Crystal record: RbNaZn3O4 (Cm)

RbNaZn3O4 was derived from KNaZn3O4 (Cm; itself a constructed crystal) by replacing K by Rb.

The geometry is from r2SCAN (VASP, 520 eV cutoff) under symmetry constraints. Single-point runs followed with the hybrid HSE06 (VASP). Values from PBEsol (VASP) follow a separate relaxation.

Computing times, on virtual CPUs of a shared AMD EPYC server
Method | k-points | One run
r2SCAN (VASP) | 9×9×9 | 4.7 min on 16 CPUs
PBEsol (VASP) | 9×9×9 | 2.9 min on 6 CPUs
HSE06 (VASP) | 5×5×5 | 63 min on 16 CPUs
One run is the wall time to compute the 9-atom cell from scratch, at fixed geometry with those k-points, plus any analysis of its bands, orbitals and charges, which differs between methods.

The crystal is monoclinic (Cm). Its primitive cell in JSON:
{"lattice_angstrom": [[-3.4233, 0.0, 0.0], [1.7117, 5.9284, -0.0155], [1.7117, 0.182, -6.0983]], "species": ["O", "O", "O", "O", "Na", "Rb", "Zn", "Zn", "Zn"], "fractional": [[0.2091, 0.8027, 0.6155], [0.401, 0.612, 0.1899], [0.6266, 0.3957, 0.8575], [0.7363, 0.1402, 0.3323], [0.3755, 0.2045, 0.5466], [0.9942, 0.9958, 0.9926], [0.1884, 0.5528, 0.824], [0.6319, 0.8225, 0.4412], [0.8119, 0.4315, 0.1922]]}

Method | Band gap (eV) | Formation energy (eV/atom) | Volume per atom (Å³) | Harmonic-mean electron mass (m_e)
r2SCAN | 1.77 | −1.600 | 13.75 | 0.287
HSE06 | 2.90 | n/a | n/a | n/a
PBEsol | 1.19 | −1.440 | 13.72 | 0.244

In r2SCAN the gap is direct; the valence edge is mainly O p and Zn d; the conduction edge is mainly Zn s and O s.

At 0 K, the machine-learned potential MACE-MPA-0 finds no imaginary vibration in a supercell of 18 atoms.